Relaxed structures from a DFT study of adsorbed atomic F on the (111) surface of Cu (Fm-3m); unreconstructed, with the A step (close-packed, with a square microfacet), on the vicinal (557) surface with terraces 12.4 Å wide, one F per 7.6 Å of step

They can include metastable forms, forms that only their symmetry keeps from distorting, and reference structures, such as a clean host or a free molecule. Many lattices were held, and may come from another functional.

A slab (84 Cu and 1 F atoms), relaxed in PBEsol with the first 42 atoms held:
85
Lattice="7.5721 0 0 3.786 12.5568 0 0 0 23.7" pbc="T T F"
Cu 3.155 8.561 5.507
Cu 5.679 8.561 5.507
Cu 8.203 8.561 5.507
Cu 4.417 10.718 5.866
Cu 6.941 10.718 5.866
Cu 9.465 10.718 5.866
Cu 1.893 0.317 6.224
Cu 4.417 0.317 6.224
Cu 6.941 0.317 6.224
Cu 3.155 2.473 6.583
Cu 5.679 2.473 6.583
Cu 8.203 2.473 6.583
Cu 1.893 4.63 6.942
Cu 4.417 4.63 6.942
Cu 6.941 4.63 6.942
Cu 3.155 6.786 7.301
Cu 5.679 6.786 7.301
Cu 8.203 6.786 7.301
Cu 4.417 8.942 7.659
Cu 6.941 8.942 7.659
Cu 9.465 8.942 7.659
Cu 5.679 11.098 8.018
Cu 8.203 11.098 8.018
Cu 10.727 11.098 8.018
Cu 0.631 0.698 8.377
Cu 3.155 0.698 8.377
Cu 5.679 0.698 8.377
Cu 1.893 2.854 8.736
Cu 4.417 2.854 8.736
Cu 6.941 2.854 8.736
Cu 3.155 5.01 9.094
Cu 5.679 5.01 9.094
Cu 8.203 5.01 9.094
Cu 4.417 7.166 9.453
Cu 6.941 7.166 9.453
Cu 9.465 7.166 9.453
Cu 3.155 9.322 9.812
Cu 5.679 9.322 9.812
Cu 8.203 9.322 9.812
Cu 4.417 11.479 10.171
Cu 6.941 11.479 10.171
Cu 9.465 11.479 10.171
Cu 1.893 1.077 10.506
Cu 4.417 1.07 10.511
Cu 6.941 1.07 10.511
Cu 3.156 3.237 10.861
Cu 5.679 3.235 10.859
Cu 8.202 3.237 10.861
Cu 1.893 5.395 11.231
Cu 4.417 5.401 11.23
Cu 6.941 5.401 11.23
Cu 3.143 7.545 11.619
Cu 5.679 7.543 11.587
Cu 8.216 7.545 11.619
Cu 4.406 9.705 11.958
Cu 6.952 9.705 11.958
Cu 9.465 9.696 11.974
Cu 8.204 11.846 12.316
Cu 10.726 11.846 12.316
Cu 5.679 11.869 12.295
Cu 0.63 1.469 12.637
Cu 3.156 1.469 12.637
Cu 5.679 1.47 12.634
Cu 1.893 3.647 12.983
Cu 4.417 3.649 12.982
Cu 6.941 3.649 12.982
Cu 3.161 5.796 13.416
Cu 5.679 5.799 13.418
Cu 8.197 5.796 13.416
Cu 4.438 7.942 13.707
Cu 6.92 7.942 13.707
Cu 9.465 7.904 13.772
Cu 3.197 10.109 14.127
Cu 5.679 10.102 14.067
Cu 8.161 10.109 14.127
Cu 4.424 12.248 14.419
Cu 6.934 12.248 14.419
Cu 9.465 12.271 14.409
Cu 1.893 1.81 14.764
Cu 4.415 1.813 14.765
Cu 6.943 1.813 14.765
Cu 3.155 3.916 15.04
Cu 5.679 3.917 15.042
Cu 8.203 3.916 15.04
F 9.465 9.158 15.432

A slab (84 Cu and 1 F atoms), relaxed in PBEsol with the first 42 atoms held:
85
Lattice="7.5721 0 0 3.786 12.5568 0 0 0 23.7" pbc="T T F"
Cu 3.155 8.561 5.507
Cu 5.679 8.561 5.507
Cu 8.203 8.561 5.507
Cu 4.417 10.718 5.866
Cu 6.941 10.718 5.866
Cu 9.465 10.718 5.866
Cu 1.893 0.317 6.224
Cu 4.417 0.317 6.224
Cu 6.941 0.317 6.224
Cu 3.155 2.473 6.583
Cu 5.679 2.473 6.583
Cu 8.203 2.473 6.583
Cu 1.893 4.63 6.942
Cu 4.417 4.63 6.942
Cu 6.941 4.63 6.942
Cu 3.155 6.786 7.301
Cu 5.679 6.786 7.301
Cu 8.203 6.786 7.301
Cu 4.417 8.942 7.659
Cu 6.941 8.942 7.659
Cu 9.465 8.942 7.659
Cu 5.679 11.098 8.018
Cu 8.203 11.098 8.018
Cu 10.727 11.098 8.018
Cu 0.631 0.698 8.377
Cu 3.155 0.698 8.377
Cu 5.679 0.698 8.377
Cu 1.893 2.854 8.736
Cu 4.417 2.854 8.736
Cu 6.941 2.854 8.736
Cu 3.155 5.01 9.094
Cu 5.679 5.01 9.094
Cu 8.203 5.01 9.094
Cu 4.417 7.166 9.453
Cu 6.941 7.166 9.453
Cu 9.465 7.166 9.453
Cu 3.155 9.322 9.812
Cu 5.679 9.322 9.812
Cu 8.203 9.322 9.812
Cu 4.417 11.479 10.171
Cu 6.941 11.479 10.171
Cu 9.465 11.479 10.171
Cu 1.893 1.077 10.507
Cu 4.417 1.078 10.504
Cu 6.941 1.077 10.507
Cu 3.153 3.239 10.859
Cu 5.681 3.239 10.859
Cu 8.203 3.232 10.859
Cu 1.886 5.405 11.248
Cu 4.417 5.404 11.222
Cu 6.948 5.405 11.248
Cu 3.144 7.548 11.616
Cu 5.69 7.548 11.616
Cu 8.203 7.541 11.627
Cu 4.417 9.709 11.943
Cu 6.942 9.689 11.961
Cu 9.464 9.689 11.961
Cu 5.679 11.868 12.296
Cu 8.203 11.868 12.292
Cu 10.727 11.868 12.296
Cu 0.631 1.466 12.638
Cu 3.155 1.471 12.638
Cu 5.679 1.471 12.638
Cu 1.891 3.644 12.985
Cu 4.417 3.645 12.977
Cu 6.943 3.644 12.985
Cu 3.176 5.796 13.402
Cu 5.659 5.796 13.402
Cu 8.203 5.767 13.444
Cu 4.417 7.968 13.721
Cu 6.898 7.973 13.782
Cu 9.508 7.973 13.782
Cu 3.162 10.115 14.074
Cu 5.673 10.115 14.074
Cu 8.203 10.139 14.064
Cu 4.417 12.232 14.425
Cu 6.939 12.237 14.424
Cu 9.467 12.237 14.424
Cu 1.896 1.79 14.765
Cu 4.417 1.794 14.765
Cu 6.938 1.79 14.765
Cu 3.157 3.898 15.034
Cu 5.677 3.898 15.034
Cu 8.203 3.864 15.061
F 8.203 7.148 15.127

A slab (84 Cu and 1 F atoms), relaxed in PBEsol with the first 42 atoms held:
85
Lattice="7.5721 0 0 3.786 12.5568 0 0 0 23.7" pbc="T T F"
Cu 3.155 8.561 5.507
Cu 5.679 8.561 5.507
Cu 8.203 8.561 5.507
Cu 4.417 10.718 5.866
Cu 6.941 10.718 5.866
Cu 9.465 10.718 5.866
Cu 1.893 0.317 6.224
Cu 4.417 0.317 6.224
Cu 6.941 0.317 6.224
Cu 3.155 2.473 6.583
Cu 5.679 2.473 6.583
Cu 8.203 2.473 6.583
Cu 1.893 4.63 6.942
Cu 4.417 4.63 6.942
Cu 6.941 4.63 6.942
Cu 3.155 6.786 7.301
Cu 5.679 6.786 7.301
Cu 8.203 6.786 7.301
Cu 4.417 8.942 7.659
Cu 6.941 8.942 7.659
Cu 9.465 8.942 7.659
Cu 5.679 11.098 8.018
Cu 8.203 11.098 8.018
Cu 10.727 11.098 8.018
Cu 0.631 0.698 8.377
Cu 3.155 0.698 8.377
Cu 5.679 0.698 8.377
Cu 1.893 2.854 8.736
Cu 4.417 2.854 8.736
Cu 6.941 2.854 8.736
Cu 3.155 5.01 9.094
Cu 5.679 5.01 9.094
Cu 8.203 5.01 9.094
Cu 4.417 7.166 9.453
Cu 6.941 7.166 9.453
Cu 9.465 7.166 9.453
Cu 3.155 9.322 9.812
Cu 5.679 9.322 9.812
Cu 8.203 9.322 9.812
Cu 4.417 11.479 10.171
Cu 6.941 11.479 10.171
Cu 9.465 11.479 10.171
Cu 1.893 1.076 10.508
Cu 4.418 1.078 10.505
Cu 6.94 1.078 10.505
Cu 3.154 3.234 10.858
Cu 5.679 3.24 10.859
Cu 8.204 3.234 10.858
Cu 4.409 5.404 11.243
Cu 6.949 5.404 11.243
Cu 1.893 5.401 11.252
Cu 3.148 7.542 11.617
Cu 5.679 7.542 11.594
Cu 8.21 7.542 11.617
Cu 4.416 9.711 11.945
Cu 6.942 9.711 11.945
Cu 9.465 9.683 11.969
Cu 5.679 11.867 12.301
Cu 8.206 11.866 12.295
Cu 10.724 11.866 12.295
Cu 0.63 1.463 12.637
Cu 3.157 1.463 12.637
Cu 5.679 1.47 12.636
Cu 1.893 3.633 12.981
Cu 4.413 3.643 12.982
Cu 6.945 3.643 12.982
Cu 3.204 5.788 13.425
Cu 5.679 5.812 13.419
Cu 8.154 5.788 13.425
Cu 4.437 7.981 13.712
Cu 6.921 7.981 13.712
Cu 9.465 8 13.79
Cu 3.162 10.114 14.078
Cu 5.679 10.109 14.083
Cu 8.196 10.114 14.078
Cu 4.417 12.228 14.426
Cu 6.941 12.228 14.426
Cu 9.465 12.23 14.425
Cu 1.893 1.786 14.761
Cu 4.421 1.787 14.765
Cu 6.937 1.787 14.765
Cu 5.679 3.9 15.031
Cu 3.164 3.862 15.057
Cu 8.194 3.862 15.057
F 9.465 6.389 15.053

A slab (84 Cu and 1 F atoms), relaxed in PBEsol with the first 42 atoms held:
85
Lattice="7.5721 0 0 3.786 12.5568 0 0 0 23.7" pbc="T T F"
Cu 3.155 8.561 5.507
Cu 5.679 8.561 5.507
Cu 8.203 8.561 5.507
Cu 4.417 10.718 5.866
Cu 6.941 10.718 5.866
Cu 9.465 10.718 5.866
Cu 1.893 0.317 6.224
Cu 4.417 0.317 6.224
Cu 6.941 0.317 6.224
Cu 3.155 2.473 6.583
Cu 5.679 2.473 6.583
Cu 8.203 2.473 6.583
Cu 1.893 4.63 6.942
Cu 4.417 4.63 6.942
Cu 6.941 4.63 6.942
Cu 3.155 6.786 7.301
Cu 5.679 6.786 7.301
Cu 8.203 6.786 7.301
Cu 4.417 8.942 7.659
Cu 6.941 8.942 7.659
Cu 9.465 8.942 7.659
Cu 5.679 11.098 8.018
Cu 8.203 11.098 8.018
Cu 10.727 11.098 8.018
Cu 0.631 0.698 8.377
Cu 3.155 0.698 8.377
Cu 5.679 0.698 8.377
Cu 1.893 2.854 8.736
Cu 4.417 2.854 8.736
Cu 6.941 2.854 8.736
Cu 3.155 5.01 9.094
Cu 5.679 5.01 9.094
Cu 8.203 5.01 9.094
Cu 4.417 7.166 9.453
Cu 6.941 7.166 9.453
Cu 9.465 7.166 9.453
Cu 3.155 9.322 9.812
Cu 5.679 9.322 9.812
Cu 8.203 9.322 9.812
Cu 4.417 11.479 10.171
Cu 6.941 11.479 10.171
Cu 9.465 11.479 10.171
Cu 1.896 1.078 10.511
Cu 4.414 1.078 10.511
Cu 6.941 1.082 10.527
Cu 3.155 3.234 10.864
Cu 5.675 3.236 10.863
Cu 8.207 3.236 10.863
Cu 1.895 5.399 11.237
Cu 4.415 5.399 11.237
Cu 6.941 5.401 11.234
Cu 3.155 7.533 11.609
Cu 5.678 7.541 11.603
Cu 8.204 7.541 11.603
Cu 4.417 9.699 11.946
Cu 6.941 9.7 11.947
Cu 9.465 9.699 11.946
Cu 5.678 11.86 12.294
Cu 8.204 11.86 12.294
Cu 10.727 11.863 12.292
Cu 0.65 1.471 12.663
Cu 3.155 1.471 12.668
Cu 5.66 1.471 12.663
Cu 1.902 3.645 12.994
Cu 4.408 3.645 12.994
Cu 6.941 3.643 12.965
Cu 3.155 5.799 13.445
Cu 5.676 5.812 13.42
Cu 8.206 5.812 13.42
Cu 4.415 7.95 13.732
Cu 9.467 7.95 13.732
Cu 6.941 7.95 13.731
Cu 3.155 10.086 14.074
Cu 5.677 10.079 14.074
Cu 8.205 10.079 14.074
Cu 4.415 12.211 14.414
Cu 6.941 12.198 14.394
Cu 9.467 12.211 14.414
Cu 1.853 1.772 14.806
Cu 4.457 1.772 14.806
Cu 6.941 1.797 14.758
Cu 5.708 3.935 15.015
Cu 8.174 3.935 15.015
Cu 3.155 4.003 15.067
F 3.155 2.405 16.325

A slab (84 Cu and 1 F atoms), relaxed in PBEsol with the first 42 atoms held:
85
Lattice="7.5721 0 0 3.786 12.5568 0 0 0 23.7" pbc="T T F"
Cu 3.155 8.561 5.507
Cu 5.679 8.561 5.507
Cu 8.203 8.561 5.507
Cu 4.417 10.718 5.866
Cu 6.941 10.718 5.866
Cu 9.465 10.718 5.866
Cu 1.893 0.317 6.224
Cu 4.417 0.317 6.224
Cu 6.941 0.317 6.224
Cu 3.155 2.473 6.583
Cu 5.679 2.473 6.583
Cu 8.203 2.473 6.583
Cu 1.893 4.63 6.942
Cu 4.417 4.63 6.942
Cu 6.941 4.63 6.942
Cu 3.155 6.786 7.301
Cu 5.679 6.786 7.301
Cu 8.203 6.786 7.301
Cu 4.417 8.942 7.659
Cu 6.941 8.942 7.659
Cu 9.465 8.942 7.659
Cu 5.679 11.098 8.018
Cu 8.203 11.098 8.018
Cu 10.727 11.098 8.018
Cu 0.631 0.698 8.377
Cu 3.155 0.698 8.377
Cu 5.679 0.698 8.377
Cu 1.893 2.854 8.736
Cu 4.417 2.854 8.736
Cu 6.941 2.854 8.736
Cu 3.155 5.01 9.094
Cu 5.679 5.01 9.094
Cu 8.203 5.01 9.094
Cu 4.417 7.166 9.453
Cu 6.941 7.166 9.453
Cu 9.465 7.166 9.453
Cu 3.155 9.322 9.812
Cu 5.679 9.322 9.812
Cu 8.203 9.322 9.812
Cu 4.417 11.479 10.171
Cu 6.941 11.479 10.171
Cu 9.465 11.479 10.171
Cu 1.893 1.077 10.506
Cu 4.416 1.08 10.506
Cu 6.942 1.08 10.506
Cu 3.154 3.239 10.866
Cu 5.679 3.241 10.884
Cu 8.205 3.239 10.866
Cu 1.893 5.396 11.241
Cu 4.422 5.396 11.24
Cu 6.936 5.396 11.24
Cu 3.155 7.544 11.601
Cu 5.679 7.536 11.607
Cu 8.203 7.544 11.601
Cu 4.419 9.701 11.949
Cu 6.939 9.701 11.949
Cu 9.465 9.705 11.948
Cu 5.679 11.861 12.299
Cu 8.202 11.862 12.299
Cu 10.728 11.862 12.299
Cu 0.63 1.469 12.633
Cu 3.156 1.469 12.633
Cu 5.679 1.468 12.631
Cu 1.893 3.654 13.015
Cu 4.391 3.652 13.018
Cu 6.968 3.652 13.018
Cu 3.16 5.814 13.404
Cu 5.679 5.801 13.437
Cu 8.198 5.814 13.404
Cu 4.418 7.953 13.733
Cu 6.94 7.953 13.733
Cu 9.465 7.954 13.727
Cu 3.155 10.089 14.078
Cu 5.679 10.088 14.08
Cu 8.203 10.089 14.078
Cu 4.417 12.219 14.423
Cu 6.941 12.219 14.423
Cu 9.465 12.226 14.419
Cu 1.893 1.785 14.72
Cu 4.413 1.792 14.745
Cu 6.945 1.792 14.745
Cu 5.679 3.886 15.042
Cu 3.207 3.95 15.129
Cu 8.151 3.95 15.129
F 1.893 4.407 16.465

A slab (84 Cu and 1 F atoms), relaxed in PBEsol with the first 42 atoms held:
85
Lattice="7.5721 0 0 3.786 12.5568 0 0 0 23.7" pbc="T T F"
Cu 3.155 8.561 5.507
Cu 5.679 8.561 5.507
Cu 8.203 8.561 5.507
Cu 4.417 10.718 5.866
Cu 6.941 10.718 5.866
Cu 9.465 10.718 5.866
Cu 1.893 0.317 6.224
Cu 4.417 0.317 6.224
Cu 6.941 0.317 6.224
Cu 3.155 2.473 6.583
Cu 5.679 2.473 6.583
Cu 8.203 2.473 6.583
Cu 1.893 4.63 6.942
Cu 4.417 4.63 6.942
Cu 6.941 4.63 6.942
Cu 3.155 6.786 7.301
Cu 5.679 6.786 7.301
Cu 8.203 6.786 7.301
Cu 4.417 8.942 7.659
Cu 6.941 8.942 7.659
Cu 9.465 8.942 7.659
Cu 5.679 11.098 8.018
Cu 8.203 11.098 8.018
Cu 10.727 11.098 8.018
Cu 0.631 0.698 8.377
Cu 3.155 0.698 8.377
Cu 5.679 0.698 8.377
Cu 1.893 2.854 8.736
Cu 4.417 2.854 8.736
Cu 6.941 2.854 8.736
Cu 3.155 5.01 9.094
Cu 5.679 5.01 9.094
Cu 8.203 5.01 9.094
Cu 4.417 7.166 9.453
Cu 6.941 7.166 9.453
Cu 9.465 7.166 9.453
Cu 3.155 9.322 9.812
Cu 5.679 9.322 9.812
Cu 8.203 9.322 9.812
Cu 4.417 11.479 10.171
Cu 6.941 11.479 10.171
Cu 9.465 11.479 10.171
Cu 1.892 1.079 10.508
Cu 4.417 1.08 10.508
Cu 6.942 1.079 10.508
Cu 3.154 3.241 10.874
Cu 5.68 3.241 10.874
Cu 8.203 3.238 10.859
Cu 1.895 5.398 11.24
Cu 4.417 5.399 11.235
Cu 6.939 5.398 11.24
Cu 3.155 7.543 11.604
Cu 5.679 7.543 11.604
Cu 8.203 7.544 11.603
Cu 6.94 9.705 11.949
Cu 9.466 9.705 11.949
Cu 4.417 9.704 11.95
Cu 5.678 11.865 12.3
Cu 8.203 11.863 12.3
Cu 10.728 11.865 12.3
Cu 0.631 1.471 12.636
Cu 3.157 1.47 12.635
Cu 5.677 1.47 12.635
Cu 1.874 3.652 13.011
Cu 4.417 3.656 13.005
Cu 6.96 3.652 13.011
Cu 3.157 5.808 13.419
Cu 5.677 5.808 13.419
Cu 8.203 5.811 13.406
Cu 4.417 7.954 13.733
Cu 6.941 7.954 13.729
Cu 9.465 7.954 13.729
Cu 3.154 10.09 14.079
Cu 5.68 10.09 14.079
Cu 8.203 10.091 14.078
Cu 4.417 12.22 14.423
Cu 6.941 12.226 14.422
Cu 9.465 12.226 14.422
Cu 1.892 1.796 14.736
Cu 6.942 1.796 14.736
Cu 4.417 1.798 14.757
Cu 3.166 3.915 15.063
Cu 5.668 3.915 15.063
Cu 8.203 3.941 15.127
F 8.203 4.561 16.813

A slab (84 Cu and 1 F atoms), relaxed in PBEsol with the first 42 atoms held:
85
Lattice="7.5721 0 0 3.786 12.5568 0 0 0 23.7" pbc="T T F"
Cu 3.155 8.561 5.507
Cu 5.679 8.561 5.507
Cu 8.203 8.561 5.507
Cu 4.417 10.718 5.866
Cu 6.941 10.718 5.866
Cu 9.465 10.718 5.866
Cu 1.893 0.317 6.224
Cu 4.417 0.317 6.224
Cu 6.941 0.317 6.224
Cu 3.155 2.473 6.583
Cu 5.679 2.473 6.583
Cu 8.203 2.473 6.583
Cu 1.893 4.63 6.942
Cu 4.417 4.63 6.942
Cu 6.941 4.63 6.942
Cu 3.155 6.786 7.301
Cu 5.679 6.786 7.301
Cu 8.203 6.786 7.301
Cu 4.417 8.942 7.659
Cu 6.941 8.942 7.659
Cu 9.465 8.942 7.659
Cu 5.679 11.098 8.018
Cu 8.203 11.098 8.018
Cu 10.727 11.098 8.018
Cu 0.631 0.698 8.377
Cu 3.155 0.698 8.377
Cu 5.679 0.698 8.377
Cu 1.893 2.854 8.736
Cu 4.417 2.854 8.736
Cu 6.941 2.854 8.736
Cu 3.155 5.01 9.094
Cu 5.679 5.01 9.094
Cu 8.203 5.01 9.094
Cu 4.417 7.166 9.453
Cu 6.941 7.166 9.453
Cu 9.465 7.166 9.453
Cu 3.155 9.322 9.812
Cu 5.679 9.322 9.812
Cu 8.203 9.322 9.812
Cu 4.417 11.479 10.171
Cu 6.941 11.479 10.171
Cu 9.465 11.479 10.171
Cu 1.893 1.073 10.506
Cu 4.416 1.076 10.507
Cu 6.942 1.076 10.507
Cu 3.154 3.233 10.868
Cu 5.679 3.235 10.886
Cu 8.204 3.233 10.868
Cu 1.893 5.389 11.243
Cu 4.422 5.387 11.241
Cu 6.936 5.387 11.241
Cu 3.155 7.535 11.6
Cu 5.679 7.527 11.606
Cu 8.203 7.535 11.6
Cu 4.418 9.691 11.948
Cu 6.94 9.691 11.948
Cu 9.465 9.695 11.946
Cu 5.679 11.849 12.299
Cu 8.202 11.851 12.299
Cu 10.728 11.851 12.299
Cu 0.63 1.457 12.633
Cu 3.156 1.457 12.633
Cu 5.679 1.456 12.632
Cu 1.893 3.639 13.019
Cu 4.39 3.638 13.021
Cu 6.968 3.638 13.021
Cu 3.16 5.798 13.407
Cu 5.679 5.786 13.437
Cu 8.198 5.798 13.407
Cu 4.418 7.938 13.731
Cu 6.94 7.938 13.731
Cu 9.465 7.938 13.725
Cu 3.155 10.073 14.076
Cu 5.679 10.072 14.078
Cu 8.204 10.073 14.076
Cu 4.416 12.202 14.422
Cu 6.942 12.202 14.422
Cu 9.465 12.21 14.419
Cu 1.893 1.765 14.721
Cu 4.413 1.773 14.746
Cu 6.945 1.773 14.746
Cu 5.679 3.869 15.044
Cu 3.206 3.928 15.132
Cu 8.152 3.928 15.132
F 1.893 4.335 16.484

A slab (84 Cu and 1 F atoms), relaxed in PBEsol with the first 42 atoms held:
85
Lattice="7.5721 0 0 3.786 12.5568 0 0 0 23.7" pbc="T T F"
Cu 3.155 8.561 5.507
Cu 5.679 8.561 5.507
Cu 8.203 8.561 5.507
Cu 4.417 10.718 5.866
Cu 6.941 10.718 5.866
Cu 9.465 10.718 5.866
Cu 1.893 0.317 6.224
Cu 4.417 0.317 6.224
Cu 6.941 0.317 6.224
Cu 3.155 2.473 6.583
Cu 5.679 2.473 6.583
Cu 8.203 2.473 6.583
Cu 1.893 4.63 6.942
Cu 4.417 4.63 6.942
Cu 6.941 4.63 6.942
Cu 3.155 6.786 7.301
Cu 5.679 6.786 7.301
Cu 8.203 6.786 7.301
Cu 4.417 8.942 7.659
Cu 6.941 8.942 7.659
Cu 9.465 8.942 7.659
Cu 5.679 11.098 8.018
Cu 8.203 11.098 8.018
Cu 10.727 11.098 8.018
Cu 0.631 0.698 8.377
Cu 3.155 0.698 8.377
Cu 5.679 0.698 8.377
Cu 1.893 2.854 8.736
Cu 4.417 2.854 8.736
Cu 6.941 2.854 8.736
Cu 3.155 5.01 9.094
Cu 5.679 5.01 9.094
Cu 8.203 5.01 9.094
Cu 4.417 7.166 9.453
Cu 6.941 7.166 9.453
Cu 9.465 7.166 9.453
Cu 3.155 9.322 9.812
Cu 5.679 9.322 9.812
Cu 8.203 9.322 9.812
Cu 4.417 11.479 10.171
Cu 6.941 11.479 10.171
Cu 9.465 11.479 10.171
Cu 1.892 1.07 10.51
Cu 4.417 1.071 10.507
Cu 6.942 1.07 10.51
Cu 3.154 3.23 10.861
Cu 5.68 3.23 10.861
Cu 8.203 3.22 10.869
Cu 1.892 5.393 11.233
Cu 4.417 5.392 11.234
Cu 6.942 5.393 11.233
Cu 3.154 7.534 11.597
Cu 5.68 7.534 11.597
Cu 8.203 7.535 11.592
Cu 4.417 9.695 11.964
Cu 6.926 9.697 11.962
Cu 9.48 9.697 11.962
Cu 5.672 11.844 12.317
Cu 8.203 11.849 12.291
Cu 10.734 11.844 12.317
Cu 3.154 1.459 12.636
Cu 5.68 1.459 12.636
Cu 0.631 1.434 12.66
Cu 1.891 3.64 12.981
Cu 4.417 3.639 12.982
Cu 6.943 3.64 12.981
Cu 3.152 5.79 13.422
Cu 5.682 5.79 13.422
Cu 8.203 5.793 13.421
Cu 4.417 7.908 13.699
Cu 6.947 7.922 13.722
Cu 9.459 7.922 13.722
Cu 3.101 10.042 14.11
Cu 5.733 10.042 14.11
Cu 8.203 10.081 14.07
Cu 6.964 12.243 14.402
Cu 9.442 12.243 14.402
Cu 4.417 12.275 14.472
Cu 1.902 1.814 14.766
Cu 4.417 1.811 14.768
Cu 6.932 1.814 14.766
Cu 3.154 3.914 15.041
Cu 5.68 3.914 15.041
Cu 8.203 3.915 15.042
F 4.417 10.552 15.617
